Relaxed structures from a DFT study of these cases:
- Si2Cl6 adsorbed on a full inhibitor layer of (dimethylamino)trimethylsilane (bound by SiMe3(NMe2) + H* → SiC3H9* + C2H7N; 0.7 per nm²) on methylated amorphous SiO2 (a model of SiOCH), with 2.8 Si-CH3 and 1.4 OH per nm²
- the reaction O-H* + Si2Cl6 → O-Si(SiCl3)Cl2* + HCl at a full inhibitor layer of (dimethylamino)trimethylsilane (bound by SiMe3(NMe2) + H* → SiC3H9* + C2H7N; 0.7 per nm²) on methylated amorphous SiO2 (a model of SiOCH), with 2.8 Si-CH3 and 1.4 OH per nm²
- the reaction O-[C3H9Si]* + Si2Cl6 → O-Si(SiCl3)Cl2* + [C3H9Si]Cl at a full inhibitor layer of (dimethylamino)trimethylsilane (bound by SiMe3(NMe2) + H* → SiC3H9* + C2H7N; 0.7 per nm²) on methylated amorphous SiO2 (a model of SiOCH), with 2.8 Si-CH3 and 1.4 OH per nm²

They can include metastable forms and reference structures, such as a clean host or a free molecule. Learned potentials proposed many of the starting structures, and made any amorphous part.

A slab (C7Cl6H28O56Si32), relaxed in r2SCAN+rVV10 with the first 34 atoms held:
129
Lattice="12.0481 0 0 -0.1842 12.0409 0 0 0 30" pbc="T T F"
H 6.495 8.504 6
H 1.397 2.37 6.221
H 5.891 4.253 6.189
H 11.44 11.547 6.235
O 0.269 11.591 6.618
O 0.771 2.226 6.933
O 8.161 3.645 7.092
H 10.633 4.226 7.212
Si 6.606 3.958 7.436
Si 6.571 8.685 7.449
Si 0.771 0.764 7.654
O 7.192 10.182 7.744
H 2.94 4.14 7.884
Si 9.444 3.98 8.027
O 5.941 2.668 8.148
O 7.549 7.546 8.092
O 5.076 8.57 8.086
O 2.237 0.405 8.21
O 6.488 5.182 8.481
O 9.145 0.083 8.704
O 11.695 0.874 8.784
O 9.067 5.368 8.81
O 3.884 10.753 8.875
O 9.703 2.679 8.951
Si 7.654 6.183 8.968
Si 7.948 10.878 9.001
Si 3.326 0.06 9.346
Si 10.2 1.178 9.301
Si 4.285 9.267 9.312
O 8.806 9.659 9.647
O 2.968 8.441 9.835
O 6.863 11.426 10.101
O 5.329 9.28 10.562
O 2.308 11.819 10.685
Si 3.019 4.298 9.332
O 3.017 5.894 9.469
O 4.473 1.164 9.664
Si 5.37 2.514 9.671
O 4.387 3.745 9.991
O 1.808 3.601 10.156
O 7.296 6.471 10.51
Si 2.85 7.023 10.581
O 6.541 2.628 10.809
O 10.33 1.088 10.903
Si 9.202 9.481 11.212
O 1.41 6.781 11.293
O 10.682 10.026 11.475
O 11.736 3.26 11.551
O 4.134 7.035 11.586
Si 1.307 3.315 11.673
O 9.018 7.967 11.717
Si 7.095 11.469 11.715
Si 10.476 2.329 11.933
O 9.049 3.154 11.875
Si 7.671 7.094 11.945
Si 4.97 8.403 11.919
Si 7.585 2.413 12.036
Si 2.006 0.295 12.132
O 7.939 0.848 12.057
O 8.175 10.35 12.097
O 1.975 1.928 12.219
O 0.315 11.837 12.334
O 6.41 7.968 12.519
O 1.702 4.569 12.655
O 5.867 11.275 12.749
Si 1.169 6.115 12.761
Si 11.433 10.607 12.78
O 3.983 9.253 12.872
O 7.993 5.952 13.012
O 0.285 9.361 13.278
O 2.735 11.618 13.263
O 10.773 1.812 13.421
O 11.715 6.106 13.377
O 7.078 2.759 13.538
H 9.225 3.897 13.729
O 1.939 7.176 13.738
O 10.398 11.234 13.875
Si 3.359 10.283 13.958
Si 1.14 8.482 14.338
Si 5.966 11.256 14.416
Si 10.326 0.692 14.505
Si 8.509 5.783 14.549
O 9.19 4.296 14.608
H 7.063 9.121 14.682
O 8.775 1.004 14.823
H 8.274 10.393 14.754
O 6.226 0.735 14.941
Si 7.386 1.866 14.909
Si 11.287 6.5 14.938
O 9.701 6.846 14.907
O 2.269 9.499 14.881
O 4.528 10.727 14.954
C 7.264 10.126 15.055
H 2.295 1.237 15.41
H 6.266 5.44 15.447
O 0.061 7.865 15.374
H 1.429 2.768 15.563
C 7.123 6.058 15.712
H 6.814 7.104 15.66
O 11.183 0.836 15.833
H 11.31 4.217 15.835
C 1.772 1.889 16.115
C 11.73 5.176 16.133
H 7.212 10.104 16.146
H 0.766 5.082 16.221
Cl 3.516 5.432 16.341
C 7.254 2.783 16.491
H 6.336 3.369 16.538
H 8.104 3.432 16.68
H 7.403 5.847 16.744
H 1.068 10.748 16.689
Si 0.352 1.006 16.934
H 2.505 2.226 16.853
H 11.345 5.432 17.124
H 7.203 2.033 17.285
Cl 4.64 8.361 17.437
C 0.671 11.353 17.507
H 11.869 10.82 17.94
Si 4.03 6.506 17.995
H 11.423 2.986 18.075
H 1.449 11.413 18.272
C 11.691 1.968 18.36
Cl 0.807 7.912 18.604
H 10.789 1.473 18.73
Cl 5.509 5.528 19.001
H 0.352 2.025 19.189
Si 2.199 6.685 19.421
Cl 1.405 4.831 19.7
Cl 2.822 7.437 21.206

A slab (C7Cl6H28O56Si32), relaxed in r2SCAN+rVV10 with the first 34 atoms held:
129
Lattice="12.0481 0 0 -0.1842 12.0409 0 0 0 30" pbc="T T F"
H 6.495 8.504 6
H 1.397 2.37 6.221
H 5.891 4.253 6.189
H 11.44 11.547 6.235
O 0.269 11.591 6.618
O 0.771 2.226 6.933
O 8.161 3.645 7.092
H 10.633 4.226 7.212
Si 6.606 3.958 7.436
Si 6.571 8.685 7.449
Si 0.771 0.764 7.654
O 7.192 10.182 7.744
H 2.94 4.14 7.884
Si 9.444 3.98 8.027
O 5.941 2.668 8.148
O 7.549 7.546 8.092
O 5.076 8.57 8.086
O 2.237 0.405 8.21
O 6.488 5.182 8.481
O 9.145 0.083 8.704
O 11.695 0.874 8.784
O 9.067 5.368 8.81
O 3.884 10.753 8.875
O 9.703 2.679 8.951
Si 7.654 6.183 8.968
Si 7.948 10.878 9.001
Si 3.326 0.06 9.346
Si 10.2 1.178 9.301
Si 4.285 9.267 9.312
O 8.806 9.659 9.647
O 2.968 8.441 9.835
O 6.863 11.426 10.101
O 5.329 9.28 10.562
O 2.308 11.819 10.685
Si 3.021 4.299 9.331
O 3.024 5.894 9.464
O 4.473 1.163 9.663
Si 5.37 2.513 9.67
O 4.387 3.744 9.992
O 1.808 3.605 10.155
O 7.297 6.47 10.511
Si 2.85 7.022 10.577
O 6.542 2.627 10.807
O 10.328 1.088 10.904
Si 9.198 9.483 11.214
O 1.405 6.777 11.28
O 11.736 3.257 11.546
O 10.673 10.035 11.485
O 4.131 7.034 11.586
Si 1.307 3.315 11.67
O 9.018 7.968 11.718
Si 7.091 11.47 11.715
Si 10.475 2.33 11.933
O 9.048 3.154 11.875
Si 7.671 7.092 11.946
Si 4.97 8.401 11.918
Si 7.584 2.413 12.036
Si 2.003 0.296 12.129
O 7.938 0.847 12.06
O 8.167 10.348 12.099
O 1.979 1.93 12.216
O 0.307 11.849 12.328
O 6.409 7.965 12.518
O 1.695 4.571 12.653
Si 1.157 6.116 12.749
O 5.861 11.28 12.746
Si 11.428 10.622 12.786
O 3.985 9.251 12.873
O 7.993 5.95 13.013
O 0.286 9.379 13.28
O 2.723 11.609 13.261
O 10.772 1.821 13.424
O 11.701 6.112 13.36
O 7.074 2.762 13.536
H 9.221 3.894 13.732
O 1.925 7.182 13.722
O 10.405 11.25 13.891
Si 3.356 10.279 13.958
Si 1.132 8.484 14.333
Si 5.96 11.261 14.413
Si 10.328 0.709 14.518
O 9.176 4.289 14.613
Si 8.499 5.777 14.553
H 7.06 9.125 14.689
H 8.269 10.401 14.742
O 8.774 1.016 14.829
O 6.224 0.739 14.938
Si 7.382 1.872 14.908
Si 11.281 6.496 14.926
O 9.694 6.836 14.913
O 2.273 9.486 14.884
O 4.522 10.733 14.951
C 7.262 10.135 15.052
H 2.265 1.183 15.251
H 6.249 5.44 15.428
O 0.05 7.865 15.362
H 1.484 2.749 15.486
H 6.794 7.101 15.643
C 7.104 6.056 15.704
H 11.304 4.212 15.817
O 11.178 0.871 15.851
C 1.815 1.842 15.998
C 11.746 5.165 16.104
H 7.219 10.123 16.144
H 0.782 5.058 16.156
Cl 3.501 5.638 16.252
C 7.235 2.788 16.49
H 6.315 3.373 16.527
H 1.062 10.733 16.638
H 2.606 2.126 16.697
H 8.081 3.441 16.688
H 7.364 5.849 16.742
Si 0.407 1.012 16.89
H 11.397 5.424 17.108
H 7.177 2.04 17.284
Cl 4.784 8.442 17.513
C 0.698 11.349 17.462
Si 3.547 6.874 17.871
H -0.151 10.835 17.919
H 11.59 3.039 18.032
H 1.499 11.398 18.205
C 11.87 2.029 18.335
Cl 1.68 7.565 18.273
H 11.003 1.564 18.809
H 0.607 2.113 19.09
Cl 6.181 4.971 19.39
Si 4.276 5.624 19.693
Cl 3.041 4.015 19.89
Cl 4.208 6.752 21.383

A slab (C7Cl6H28O56Si32), relaxed in r2SCAN+rVV10 with the first 34 atoms held:
129
Lattice="12.0481 0 0 -0.1842 12.0409 0 0 0 30" pbc="T T F"
H 6.495 8.504 6
H 1.397 2.37 6.221
H 5.891 4.253 6.189
H 11.44 11.547 6.235
O 0.269 11.591 6.618
O 0.771 2.226 6.933
O 8.161 3.645 7.092
H 10.633 4.226 7.212
Si 6.606 3.958 7.436
Si 6.571 8.685 7.449
Si 0.771 0.764 7.654
O 7.192 10.182 7.744
H 2.94 4.14 7.884
Si 9.444 3.98 8.027
O 5.941 2.668 8.148
O 7.549 7.546 8.092
O 5.076 8.57 8.086
O 2.237 0.405 8.21
O 6.488 5.182 8.481
O 9.145 0.083 8.704
O 11.695 0.874 8.784
O 9.067 5.368 8.81
O 3.884 10.753 8.875
O 9.703 2.679 8.951
Si 7.654 6.183 8.968
Si 7.948 10.878 9.001
Si 3.326 0.06 9.346
Si 10.2 1.178 9.301
Si 4.285 9.267 9.312
O 8.806 9.659 9.647
O 2.968 8.441 9.835
O 6.863 11.426 10.101
O 5.329 9.28 10.562
O 2.308 11.819 10.685
Si 3.018 4.3 9.331
O 3.021 5.895 9.467
O 4.474 1.163 9.663
Si 5.369 2.514 9.67
O 4.385 3.744 9.991
O 1.803 3.606 10.155
O 7.299 6.469 10.512
Si 2.852 7.023 10.581
O 6.539 2.631 10.809
O 10.33 1.088 10.903
Si 9.203 9.482 11.213
O 1.411 6.782 11.292
O 11.733 3.262 11.548
O 10.682 10.027 11.476
O 4.135 7.036 11.588
Si 1.304 3.317 11.671
O 9.019 7.967 11.718
Si 7.095 11.47 11.715
Si 10.473 2.33 11.932
O 9.047 3.156 11.87
Si 7.672 7.095 11.947
Si 4.97 8.404 11.92
Si 7.583 2.414 12.036
Si 2.004 0.295 12.13
O 7.939 0.849 12.054
O 8.176 10.352 12.097
O 1.972 1.929 12.216
O 0.314 11.835 12.332
O 6.411 7.971 12.518
O 1.701 4.569 12.655
O 5.867 11.276 12.75
Si 1.17 6.116 12.76
Si 11.433 10.607 12.783
O 3.983 9.255 12.873
O 7.993 5.956 13.018
O 0.283 9.358 13.279
O 2.735 11.619 13.261
O 10.768 1.812 13.419
O 11.713 6.113 13.369
O 7.079 2.76 13.538
H 9.22 3.899 13.724
O 1.942 7.175 13.74
O 10.402 11.235 13.88
Si 3.357 10.285 13.958
Si 1.14 8.48 14.339
Si 5.963 11.259 14.416
Si 10.324 0.694 14.506
O 9.188 4.294 14.606
Si 8.51 5.781 14.554
H 7.029 9.115 14.734
H 8.265 10.366 14.725
O 8.77 0.998 14.818
O 6.221 0.739 14.937
Si 7.385 1.866 14.908
Si 11.291 6.494 14.934
O 9.706 6.841 14.912
O 2.266 9.502 14.881
O 4.525 10.731 14.956
C 7.259 10.13 15.061
H 2.265 1.139 15.406
O 0.063 7.86 15.375
H 6.266 5.453 15.462
H 1.524 2.717 15.683
C 7.133 6.057 15.727
H 6.836 7.107 15.694
O 11.178 0.856 15.834
H 11.323 4.202 15.809
C 11.75 5.157 16.109
C 1.806 1.778 16.165
H 0.787 5.06 16.172
H 7.237 10.15 16.154
Cl 3.541 5.281 16.421
C 7.257 2.783 16.491
H 6.341 3.374 16.536
H 8.109 3.429 16.68
H 0.973 10.67 16.712
H 7.42 5.828 16.753
H 2.576 2.005 16.907
Si 0.335 0.957 16.955
H 11.389 5.402 17.111
H 7.201 2.035 17.285
Cl 4.556 8.316 17.324
C 0.561 11.277 17.521
H 11.719 10.77 17.902
Si 4.024 6.476 18
H 11.483 2.978 18.077
H 1.303 11.293 18.323
C 11.707 1.952 18.374
Cl 0.78 7.846 18.579
H 10.785 1.5 18.749
Cl 5.549 5.62 19.048
H 0.37 1.99 19.202
Si 2.2 6.677 19.433
Cl 1.441 4.823 19.794
Cl 2.824 7.517 21.178

A slab (C7Cl6H28O56Si32), relaxed in r2SCAN+rVV10 with the first 34 atoms held:
129
Lattice="12.0481 0 0 -0.1842 12.0409 0 0 0 30" pbc="T T F"
H 6.495 8.504 6
H 1.397 2.37 6.221
H 5.891 4.253 6.189
H 11.44 11.547 6.235
O 0.269 11.591 6.618
O 0.771 2.226 6.933
O 8.161 3.645 7.092
H 10.633 4.226 7.212
Si 6.606 3.958 7.436
Si 6.571 8.685 7.449
Si 0.771 0.764 7.654
O 7.192 10.182 7.744
H 2.94 4.14 7.884
Si 9.444 3.98 8.027
O 5.941 2.668 8.148
O 7.549 7.546 8.092
O 5.076 8.57 8.086
O 2.237 0.405 8.21
O 6.488 5.182 8.481
O 9.145 0.083 8.704
O 11.695 0.874 8.784
O 9.067 5.368 8.81
O 3.884 10.753 8.875
O 9.703 2.679 8.951
Si 7.654 6.183 8.968
Si 7.948 10.878 9.001
Si 3.326 0.06 9.346
Si 10.2 1.178 9.301
Si 4.285 9.267 9.312
O 8.806 9.659 9.647
O 2.968 8.441 9.835
O 6.863 11.426 10.101
O 5.329 9.28 10.562
O 2.308 11.819 10.685
Si 3.023 4.285 9.32
O 3.037 5.881 9.442
O 4.473 1.161 9.661
Si 5.361 2.514 9.657
O 4.387 3.744 9.993
O 1.815 3.539 10.105
Si 2.864 7.013 10.548
O 7.336 6.359 10.561
O 6.554 2.647 10.753
O 10.352 1.096 10.904
O 1.401 6.765 11.21
Si 9.177 9.477 11.215
O 11.763 3.271 11.533
O 10.651 9.998 11.547
Si 1.333 3.282 11.633
O 4.131 7.039 11.566
O 9.004 7.943 11.638
O 9.07 3.195 11.724
Si 7.083 11.497 11.726
Si 10.475 2.375 11.902
Si 7.633 2.463 11.938
Si 4.981 8.39 11.924
O 7.935 0.885 12.027
Si 7.693 7.05 11.978
Si 1.966 0.258 12.122
O 8.143 10.348 12.1
O 1.954 1.889 12.213
O 0.278 11.795 12.33
O 6.424 7.941 12.496
O 1.799 4.548 12.558
Si 1.214 6.069 12.663
Si 11.385 10.606 12.85
O 5.869 11.341 12.79
O 4.043 9.236 12.929
O 8.102 6.11 13.244
O 2.663 11.529 13.23
O 11.767 5.966 13.285
O 10.716 1.882 13.411
O 7.117 2.898 13.419
O 0.166 9.345 13.448
O 1.939 7.163 13.638
H 5.808 4.227 13.747
H 10.145 8.377 13.907
O 10.364 11.307 13.914
H 8.534 9.059 14.044
Si 3.315 10.243 13.973
Cl 4.845 5.015 14.119
Si 1.101 8.377 14.365
Si 10.241 0.774 14.49
C 9.247 8.4 14.522
Si 5.835 11.456 14.455
O 8.662 1.037 14.722
Si 8.696 6.667 14.674
Si 7.343 1.996 14.799
O 6.075 0.987 14.854
Si 11.588 6.042 14.933
O 2.246 9.407 14.881
O 4.407 10.87 14.958
O 9.999 5.829 15.186
H 8.089 10.666 15.207
H 1.925 0.545 15.296
H 6.831 9.414 15.308
O 0.104 7.554 15.366
C 7.043 10.478 15.413
H 0.105 3.743 15.517
H 9.52 8.813 15.494
H 1.541 4.781 15.609
C 0.469 4.729 15.816
O 7.565 6.451 15.846
O 11.018 1.01 15.863
H 11.667 10.18 16.145
C 7.436 3.121 16.225
H 8.34 3.729 16.16
C 1.781 0.882 16.325
H 1.947 1.962 16.341
H 6.572 3.785 16.252
H 6.846 10.735 16.458
Cl 4.024 7.657 16.734
H 2.565 0.413 16.926
H 0.332 4.83 16.896
Si 0.087 0.455 16.96
C 11.711 10.656 17.126
H 7.473 2.562 17.161
Si 7.348 6.628 17.433
H 10.772 10.427 17.638
H 0.474 10.186 17.687
Cl 4.349 4.55 17.878
Si 5.086 6.448 17.984
Cl 7.935 8.493 18.048
H 11.857 2.41 18.441
Cl 8.457 5.319 18.542
C 11.792 1.327 18.564
H 10.795 1.091 18.943
H 0.468 1.036 19.329
Cl 4.872 7.113 19.9

A slab (C7Cl5H27O56Si32), relaxed in r2SCAN+rVV10 with the first 34 atoms held:
127
Lattice="12.0481 0 0 -0.1842 12.0409 0 0 0 30" pbc="T T F"
H 6.495 8.504 6
H 1.397 2.37 6.221
H 5.891 4.253 6.189
H 11.44 11.547 6.235
O 0.269 11.591 6.618
O 0.771 2.226 6.933
O 8.161 3.645 7.092
H 10.633 4.226 7.212
Si 6.606 3.958 7.436
Si 6.571 8.685 7.449
Si 0.771 0.764 7.654
O 7.192 10.182 7.744
H 2.94 4.14 7.884
Si 9.444 3.98 8.027
O 5.941 2.668 8.148
O 7.549 7.546 8.092
O 5.076 8.57 8.086
O 2.237 0.405 8.21
O 6.488 5.182 8.481
O 9.145 0.083 8.704
O 11.695 0.874 8.784
O 9.067 5.368 8.81
O 3.884 10.753 8.875
O 9.703 2.679 8.951
Si 7.654 6.183 8.968
Si 7.948 10.878 9.001
Si 3.326 0.06 9.346
Si 10.2 1.178 9.301
Si 4.285 9.267 9.312
O 8.806 9.659 9.647
O 2.968 8.441 9.835
O 6.863 11.426 10.101
O 5.329 9.28 10.562
O 2.308 11.819 10.685
Si 3.028 4.285 9.321
O 3.043 5.883 9.445
O 4.471 1.162 9.661
Si 5.365 2.513 9.659
O 4.391 3.745 9.994
O 1.821 3.546 10.111
Si 2.859 7.013 10.55
O 7.335 6.368 10.556
O 6.56 2.643 10.747
O 10.358 1.101 10.904
O 1.392 6.757 11.203
Si 9.172 9.488 11.218
O 11.767 3.277 11.532
Si 1.335 3.284 11.636
O 4.123 7.037 11.579
O 9.004 7.954 11.646
O 10.644 10.014 11.554
O 9.073 3.206 11.711
Si 7.082 11.513 11.723
Si 10.473 2.385 11.897
Si 7.633 2.479 11.945
Si 4.98 8.39 11.923
O 7.942 0.896 12.024
Si 7.697 7.052 11.973
Si 1.972 0.259 12.125
O 8.131 10.353 12.101
O 1.96 1.892 12.216
O 0.284 11.8 12.343
O 6.418 7.929 12.501
O 1.797 4.554 12.565
Si 1.194 6.073 12.66
O 5.856 11.366 12.776
O 4.049 9.233 12.937
Si 11.376 10.621 12.858
O 8.109 6.104 13.225
O 2.672 11.529 13.232
O 11.746 5.963 13.283
O 10.716 1.897 13.409
O 7.126 2.919 13.414
O 0.146 9.359 13.47
O 1.914 7.172 13.631
O 10.352 11.326 13.916
H 10.137 8.388 13.997
H 8.511 9.044 14.032
Si 3.321 10.242 13.98
Si 1.089 8.383 14.371
Si 5.832 11.49 14.441
Si 10.23 0.796 14.489
C 9.201 8.395 14.555
O 8.656 1.068 14.726
Si 8.659 6.657 14.672
O 6.057 1.02 14.841
Si 7.331 2.029 14.78
Cl 4.407 5.076 14.754
Si 11.555 6.044 14.932
O 2.245 9.406 14.883
H 8.122 10.724 15.013
O 4.423 10.867 14.96
O 9.965 5.834 15.198
H 1.913 0.482 15.305
H 6.884 9.489 15.311
C 7.107 10.554 15.348
O 0.085 7.552 15.363
H 1.478 4.701 15.523
H 9.409 8.816 15.54
H -0.011 3.741 15.555
C 0.422 4.714 15.804
O 7.476 6.432 15.779
O 11.01 1.029 15.863
C 7.426 3.106 16.247
H 8.286 3.775 16.19
H 11.623 10.182 16.161
C 1.769 0.859 16.32
H 1.935 1.94 16.293
H 6.518 3.702 16.322
H 7.034 10.865 16.394
Si 4.504 5.608 16.72
H 2.552 0.416 16.942
H 0.366 4.851 16.886
Si 0.07 0.462 16.96
Cl 3.109 7.049 17.087
C 11.663 10.668 17.138
H 7.514 2.513 17.159
Si 6.657 6.456 17.156
H 10.715 10.46 17.641
H 0.412 10.19 17.714
Cl 4.047 3.986 17.873
Cl 6.43 8.357 17.866
H 11.925 2.426 18.444
C 11.788 1.348 18.56
Cl 7.622 5.435 18.636
H 10.767 1.174 18.906
H 0.421 1.009 19.344

A slab (C7H28O56Si30), relaxed in r2SCAN+rVV10 with the first 34 atoms held:
121
Lattice="12.0481 0 0 -0.1842 12.0409 0 0 0 27.5" pbc="T T F"
H 6.495 8.504 6
H 1.397 2.37 6.221
H 5.891 4.253 6.189
H 11.44 11.547 6.235
O 0.269 11.591 6.618
O 0.771 2.226 6.933
O 8.161 3.645 7.092
H 10.633 4.226 7.212
Si 6.606 3.958 7.436
Si 6.571 8.685 7.449
Si 0.771 0.764 7.654
O 7.192 10.182 7.743
H 2.94 4.14 7.884
Si 9.444 3.98 8.027
O 5.941 2.668 8.148
O 7.549 7.546 8.092
O 5.076 8.57 8.086
O 2.237 0.405 8.21
O 6.488 5.182 8.481
O 9.145 0.083 8.704
O 11.695 0.874 8.784
O 9.067 5.368 8.81
O 3.884 10.753 8.875
O 9.703 2.679 8.951
Si 7.654 6.183 8.968
Si 7.948 10.878 9
Si 3.326 0.06 9.347
Si 10.2 1.178 9.301
Si 4.285 9.267 9.312
O 8.806 9.659 9.647
O 2.968 8.441 9.835
O 6.863 11.426 10.101
O 5.329 9.28 10.562
O 2.308 11.819 10.685
Si 3.014 4.297 9.331
O 3.011 5.892 9.467
O 4.473 1.164 9.663
Si 5.367 2.515 9.67
O 4.383 3.745 9.99
O 1.803 3.598 10.155
O 7.306 6.466 10.515
Si 2.85 7.023 10.579
O 6.539 2.634 10.806
O 10.326 1.085 10.904
Si 9.201 9.484 11.214
O 1.409 6.791 11.29
O 10.678 10.034 11.483
O 11.73 3.253 11.551
O 4.138 7.03 11.58
Si 1.301 3.313 11.671
O 9.02 7.97 11.721
Si 7.09 11.469 11.715
Si 10.471 2.323 11.938
O 9.046 3.151 11.881
Si 4.971 8.399 11.917
Si 7.578 2.414 12.036
Si 7.675 7.093 11.951
Si 2.007 0.294 12.131
O 7.93 0.85 12.053
O 8.173 10.353 12.098
O 1.973 1.928 12.219
O 0.316 11.835 12.338
O 6.41 7.966 12.517
O 1.686 4.573 12.649
O 5.861 11.272 12.746
Si 1.158 6.12 12.752
Si 11.435 10.607 12.788
O 3.979 9.243 12.869
O 7.999 5.961 13.031
O 0.28 9.355 13.28
O 2.739 11.609 13.255
O 10.77 1.806 13.425
O 11.696 6.13 13.351
O 7.064 2.761 13.535
H 9.216 3.89 13.732
O 1.931 7.167 13.743
O 10.414 11.234 13.898
Si 3.356 10.274 13.955
Si 1.135 8.476 14.342
Si 5.957 11.255 14.413
Si 10.311 0.693 14.513
O 9.179 4.281 14.616
Si 8.501 5.769 14.57
H 7.039 9.12 14.713
H 8.268 10.379 14.721
O 8.75 0.986 14.792
O 6.203 0.737 14.934
Si 7.372 1.859 14.9
Si 11.295 6.488 14.929
O 2.263 9.497 14.88
O 9.704 6.812 14.951
O 4.525 10.715 14.952
C 7.262 10.134 15.052
H 2.172 0.832 15.306
H 6.228 5.464 15.423
O 0.057 7.858 15.377
H 1.667 2.483 15.666
H 11.451 4.169 15.726
C 7.103 6.038 15.729
H 6.83 7.096 15.724
O 11.12 0.878 15.868
C 1.843 1.498 16.106
H 0.869 5.101 16.106
C 11.826 5.136 16.058
H 7.233 10.143 16.144
C 7.274 2.758 16.495
H 6.37 3.363 16.564
H 8.141 3.385 16.68
H 0.548 10.463 16.709
H 2.674 1.589 16.81
H 7.358 5.768 16.754
Si 0.317 0.854 16.951
H 11.46 5.323 17.07
H 7.22 1.996 17.277
C 0.357 11.146 17.54
H 11.626 2.96 18.018
H 11.514 10.793 18.064
H 1.204 11.067 18.226
C 11.864 1.954 18.367
H 10.983 1.558 18.877
H 0.619 2.037 19.104

A slab (C7Cl6H28O56Si32), relaxed in r2SCAN+rVV10 with the first 34 atoms held:
129
Lattice="12.0481 0 0 -0.1842 12.0409 0 0 0 30" pbc="T T F"
H 6.495 8.504 6
H 1.397 2.37 6.221
H 5.891 4.253 6.189
H 11.44 11.547 6.235
O 0.269 11.591 6.618
O 0.771 2.226 6.933
O 8.161 3.645 7.092
H 10.633 4.226 7.212
Si 6.606 3.958 7.436
Si 6.571 8.685 7.449
Si 0.771 0.764 7.654
O 7.192 10.182 7.744
H 2.94 4.14 7.884
Si 9.444 3.98 8.027
O 5.941 2.668 8.148
O 7.549 7.546 8.092
O 5.076 8.57 8.086
O 2.237 0.405 8.21
O 6.488 5.182 8.481
O 9.145 0.083 8.704
O 11.695 0.874 8.784
O 9.067 5.368 8.81
O 3.884 10.753 8.875
O 9.703 2.679 8.951
Si 7.654 6.183 8.968
Si 7.948 10.878 9.001
Si 3.326 0.06 9.346
Si 10.2 1.178 9.301
Si 4.285 9.267 9.312
O 8.806 9.659 9.647
O 2.968 8.441 9.835
O 6.863 11.426 10.101
O 5.329 9.28 10.562
O 2.308 11.819 10.685
Si 3.008 4.297 9.334
O 3.004 5.892 9.477
O 4.477 1.163 9.665
Si 5.368 2.517 9.67
O 4.377 3.742 9.991
O 1.792 3.602 10.157
O 7.3 6.469 10.513
Si 2.846 7.026 10.586
O 6.549 2.647 10.799
O 10.334 1.081 10.906
Si 9.206 9.479 11.21
O 1.408 6.802 11.303
O 10.694 10.012 11.453
O 11.737 3.237 11.588
O 4.134 7.035 11.587
Si 1.308 3.315 11.68
O 9.015 7.968 11.721
Si 7.098 11.467 11.712
O 9.068 3.138 11.906
Si 7.665 7.097 11.949
Si 4.966 8.405 11.917
O 7.939 0.851 12.029
Si 10.487 2.297 11.964
Si 7.589 2.414 12.025
Si 2.011 0.3 12.132
O 8.191 10.36 12.097
O 1.991 1.932 12.214
O 0.317 11.839 12.319
O 6.407 7.977 12.515
O 1.689 4.581 12.647
Si 11.466 10.582 12.748
Si 1.155 6.125 12.764
O 5.875 11.278 12.75
O 3.979 9.261 12.863
O 7.968 5.963 13.03
O 0.341 9.347 13.216
O 2.743 11.627 13.26
O 11.693 6.142 13.357
O 10.79 1.751 13.453
O 7.068 2.75 13.524
H 9.226 3.935 13.686
O 1.937 7.154 13.765
O 10.427 11.174 13.865
Si 3.355 10.288 13.953
H 4.111 2.366 14.17
Si 1.148 8.484 14.33
H 3.396 3.964 14.393
Si 5.965 11.245 14.417
Si 10.273 0.609 14.474
O 9.203 4.31 14.578
Si 8.501 5.787 14.561
H 7.013 9.096 14.632
O 8.722 0.93 14.724
C 4.082 3.234 14.83
H 5.075 3.682 14.839
H 8.261 10.324 14.783
O 6.206 0.729 14.943
Si 7.374 1.846 14.881
Si 11.277 6.533 14.926
O 9.685 6.859 14.913
O 2.276 9.497 14.872
C 7.236 10.081 15.046
O 4.525 10.723 14.951
O 0.031 7.916 15.347
H 6.241 5.476 15.483
C 7.129 6.048 15.755
H 6.858 7.106 15.753
O 11.009 0.69 15.918
H 11.359 4.262 15.867
Cl 1.503 2.127 16.12
H 0.833 5.124 16.082
C 11.794 5.23 16.103
H 7.153 10.022 16.133
Si 3.454 2.768 16.515
C 7.394 2.773 16.461
H 6.511 3.397 16.592
H 8.279 3.393 16.552
H 4.275 0.451 16.743
H 7.419 5.786 16.774
H 11.515 5.501 17.124
H 2.891 5.106 17.156
H 7.41 2.037 17.267
C 4.268 1.34 17.373
Si 10.755 0.691 17.51
C 3.378 4.254 17.634
Cl 1.528 10.708 17.595
H 5.295 1.567 17.655
H 4.392 4.564 17.905
Cl 8.849 11.686 17.904
Cl 10.496 2.587 18.219
H 3.712 1.112 18.284
H 2.841 4.027 18.557
Si 0.234 11.735 18.771
Cl 1.408 1.109 19.859
Cl 11.437 10.433 20.095
